Relaxed structures: amorphous In69Sn21Zn10 oxide

A learned potential made each cell by melting and quenching, and DFT then relaxed it at 0 K.

A cell of the glass, with its volume free (In28O62Sn8Zn4), relaxed in r2SCAN+rVV10:
102
Lattice="10.9691 0 0 0 10.9691 0 0 0 10.9691" pbc="T T T"
In 2.426 0.256 0.055
Zn 8.152 9.084 0.225
O 6.732 10.54 0.209
In 10.221 2.446 0.457
In 4.113 3.321 0.491
In 1.458 5.602 0.532
O 10.704 4.4 0.729
In 6.164 6.469 0.705
O 2.345 7.598 0.757
O 5.912 2.19 0.924
O 8.614 1.336 0.96
Sn 0.389 8.551 1.039
O 4.069 10.204 1.041
O 7.829 4.983 1.189
O 2.82 1.905 1.385
O 9.717 9.704 1.404
O 7.856 7.568 1.532
O 5.086 4.76 1.765
In 5.634 0.319 1.961
O 0.008 6.946 2.205
O 5.226 7.706 2.153
Sn 3.454 8.711 2.329
O 1.617 9.643 2.338
In 6.721 3.548 2.381
O 2.111 4.757 2.385
O 10.725 1.861 2.463
Sn 9.16 0.334 2.583
In 9.063 6.144 2.703
In 1.518 2.828 2.817
O 7.317 10.473 2.949
Zn 4.403 5.996 3.167
In 6.963 8.471 3.294
O 7.971 2.091 3.476
O 5.169 1.585 3.584
O 3.007 7.231 3.585
O 7.618 4.848 3.843
In 1.232 6.203 3.759
O 4.298 9.88 3.9
O 8.635 7.577 4.126
Zn 0.888 9.633 4.092
O 10.44 5.053 4.165
O 10.086 10.643 4.206
O 2.685 2.651 4.536
In 3.459 0.719 4.624
In 9.118 3.415 4.574
O 5.005 5.082 4.745
O 5.874 7.693 4.922
O 0.676 7.947 4.964
In 6.654 1.445 5.07
O 1.573 10.95 5.336
O 10.903 2.632 5.39
Sn 3.688 3.967 5.625
O 2.027 5.307 5.642
In 6.865 5.822 5.62
O 6.718 10.457 5.697
In 9.684 8.101 5.765
Sn 10.632 0.687 5.909
Sn 5.102 9.26 5.901
O 5.37 2.767 6.191
O 8.547 1.522 6.251
In 0.034 4.66 6.344
O 8.624 4.362 6.428
O 4.138 0.252 6.586
O 3.353 8.684 6.561
In 1.845 7.322 6.731
O 7.949 7.314 6.713
O 9.68 9.977 6.759
O 10.765 6.614 7.029
In 7.797 10.572 7.546
O 3.185 3.636 7.553
O 5.669 5.824 7.635
In 2.433 10.357 7.607
O 0.709 0.85 7.69
O 6.088 9.042 7.809
In 8.952 2.898 7.916
In 4.704 1.924 8.004
O 0.919 8.896 8.022
O 10.893 3.759 8.224
Sn 6.905 7.233 8.391
O 2.627 6.44 8.473
O 6.199 0.675 8.73
In 10.299 7.639 8.772
O 8.875 0.936 8.876
In 1.562 2.684 8.861
Sn 4.08 5.093 8.852
O 8.562 6.339 9.09
O 3.076 1.232 9.177
In 10.598 10.705 9.187
O 9.032 9.224 9.357
O 3.428 9.58 9.414
O 5.108 3.458 9.522
In 5.406 9.813 9.773
O 8.535 3.286 9.938
Zn 3.063 7.75 9.869
O 6.548 8.008 10.192
O 0.616 1.459 10.32
In 7.287 1.536 10.345
O 2.533 4.217 10.256
O 4.534 6.312 10.359
In 9.176 5.197 10.581
O 10.895 6.949 10.614
O 0.927 9.833 10.589

A cell of the glass, with its volume free (In26O59Sn8Zn4), relaxed in r2SCAN+rVV10:
97
Lattice="10.7884 0 0 0 10.7884 0 0 0 10.7884" pbc="T T T"
In 9.537 5.41 0.05
In 1.527 9.714 0.164
O 0.427 0.89 0.297
O 2.79 6.226 0.289
O 8.532 9.69 0.331
O 8.104 1.51 0.405
Sn 4.474 7.494 0.447
O 2.322 2.831 0.641
In 4.333 1.981 0.727
In 6.109 4.837 0.705
Sn 6.845 10.638 0.95
O 10.428 3.841 0.974
O 0.197 8.216 1.14
In 2.35 4.799 1.649
O 8.672 6.331 1.76
O 5.57 6.497 1.827
In 8.887 8.368 1.857
In 9.007 2.61 1.997
O 4.37 3.927 1.982
O 5.38 0.684 2.098
O 7.316 3.922 2.1
Sn 1.403 1.725 2.15
O 3.815 8.481 2.179
O 1.664 10.362 2.186
O 6.955 9.248 2.513
O 8.137 0.82 3.022
In 1.008 8.308 3.021
O 10.519 1.455 3.083
O 1.481 3.651 3.093
O 3.166 1.554 3.187
In 3.42 10.269 3.289
Sn 8.008 5.307 3.431
In 5.489 7.878 3.388
O 1.561 6.246 3.529
O 9.811 8.986 3.736
O 9.299 3.788 3.842
In 4.567 3.21 3.87
In 6.489 0.172 3.987
O 7.256 7.089 4.18
Sn 9.554 0.233 4.366
Sn 0.26 4.639 4.391
O 9.622 6.2 4.528
O 6.464 4.513 4.626
O 2.163 8.954 4.637
O 4.973 9.704 4.608
O 5.655 1.807 4.998
O 4.522 7.086 5.27
In 2.381 6.963 5.415
Sn 8.778 7.87 5.393
O 7.942 9.832 5.388
O 0.704 3.08 5.696
O 3.617 3.492 5.693
O 0.151 0.217 5.766
O 8.572 1.564 5.764
Zn 6.023 6.006 5.886
In 7.23 3.208 6.117
O 1.043 5.525 6.168
In 4.463 8.896 6.487
O 10.376 8.201 6.595
In 4.348 1.729 6.744
O 7.505 7.151 6.848
In 10.314 1.938 7.02
Sn 2.12 3.906 6.994
O 8.668 4.391 7.149
In 1.245 9.778 7.06
In 7.579 0.119 7.222
O 2.605 8.071 7.207
O 3.455 10.663 7.235
O 5.888 4.64 7.361
O 6.284 1.802 7.561
Zn 10.353 4.987 7.686
O 5.903 9.486 7.882
O 2.95 5.405 8.079
O 3.18 2.636 8.225
O 0.59 3.406 8.335
O 0.543 0.596 8.372
In 7.367 5.674 8.408
O 8.735 1.622 8.477
O 8.611 9.698 8.545
In 9.821 7.971 8.583
Zn 4.521 4.64 8.839
In 2.058 6.982 9.111
O 0.82 8.848 9.134
O 0.034 6.125 9.19
In 4.454 10.236 9.294
Zn 7.113 8.598 9.373
In 7.071 2.451 9.518
In 1.643 1.966 9.582
O 8.322 7.066 9.7
In 9.568 0.356 9.915
O 5.445 6.229 9.857
O 3.253 8.568 10.006
O 7.797 4.395 10.054
O 5.832 0.792 10.186
O 5.232 3.395 10.202
O 3.062 0.491 10.439
O 5.789 9.033 10.725

A cell of the glass, with its volume free (In28O63Sn9Zn3), relaxed in r2SCAN+rVV10:
103
Lattice="11.1051 0 0 0 11.1051 0 0 0 11.1051" pbc="T T T"
O 7.391 2.516 0.09
O 4.86 0.162 0.214
O 1.22 3.997 0.228
O 0.344 7.739 0.162
In 6.7 10.266 0.438
O 3.315 2.168 0.48
O 3.182 6.142 0.494
Sn 3.305 4.153 0.73
O 1.654 10.807 0.684
Sn 3.425 9.836 0.902
In 9.375 1.729 1.116
Sn 5.065 6.771 1.128
O 9.756 3.787 1.326
O 5.074 8.758 1.327
O 5.25 4.591 1.359
O 0.38 1.651 1.83
In 8.544 5.51 1.793
Zn 4.375 1.43 1.871
O 10.383 9.595 1.949
O 6.889 6.742 2.11
O 2.341 8.548 2.088
In 0.327 7.718 2.176
In 0.518 3.768 2.387
O 7.195 10.251 2.416
O 2.642 3.883 2.618
O 10.37 5.963 2.606
O 3.566 10.927 2.7
In 1.248 10.952 2.876
O 4.206 6.452 3.03
O 8.929 1.32 3.068
O 7.647 4.387 3.325
O 5.542 1.553 3.388
In 9.036 10.332 3.451
In 7.379 2.438 3.69
In 5.624 10.418 3.749
In 6.028 5.613 3.76
Sn 3.088 7.932 3.874
O 1.102 7.246 4.055
O 0.707 4.257 4.429
O 10.878 10.618 4.397
In 2.828 4.716 4.533
O 9.481 7.826 4.636
O 4.793 8.739 4.631
O 2.177 9.591 4.618
O 4.882 4.195 4.833
In 10.466 5.828 4.771
O 7.736 10.111 5.131
O 6.829 6.707 5.442
In 0.308 8.833 5.426
O 2.84 1.462 5.503
In 4.854 2.223 5.483
O 3.243 6.636 5.535
O 5.219 0.14 5.736
O 7.25 2.1 5.764
O 9.094 4.576 5.839
Sn 8.107 8.294 6.021
In 3.292 10.541 6.104
In 5.025 7.51 6.443
O 0.162 6.822 6.512
In 9.121 2.658 6.617
O 2.499 4.306 6.685
O 10.962 1.851 6.847
In 7.441 5.099 6.949
In 6.876 0.007 6.958
Zn 1.939 6.335 7.047
O 9.843 9.097 7.03
O 1.33 10.303 6.987
In 1.824 2.362 7.052
O 6.57 8.923 7.214
O 3.677 8.78 7.426
O 4.602 2.661 7.538
O 5.575 5.679 7.575
In 10.592 11.037 7.613
O 8.404 6.834 7.732
O 8.708 0.719 7.783
Sn 4.059 4.488 8.097
Sn 10.342 7.371 8.281
O 8.102 3.483 8.379
O 3.695 10.993 8.518
O 2.978 6.036 8.644
O 1.091 8.066 8.616
Sn 2.118 9.746 8.785
O 6.346 0.863 8.904
Zn 4.928 9.387 8.905
O 2.212 2.163 9.079
O 0.005 5.72 9.174
In 4.367 1.589 9.539
Sn 8.104 1.664 9.507
O 0.413 10.761 9.508
In 7.518 7.354 9.691
O 9.325 8.382 9.721
O 4.585 3.783 9.948
O 6.483 9.113 9.904
O 10.106 2.232 10.134
In 1.818 6.792 10.189
O 3.182 8.829 10.239
In 10.272 4.339 10.392
O 5.849 6.361 10.393
In 6.503 4.35 10.744
O 8.401 5.489 10.726
In 1.258 1.662 10.876
O 8.665 0.073 10.963
In 10.452 9.637 10.959
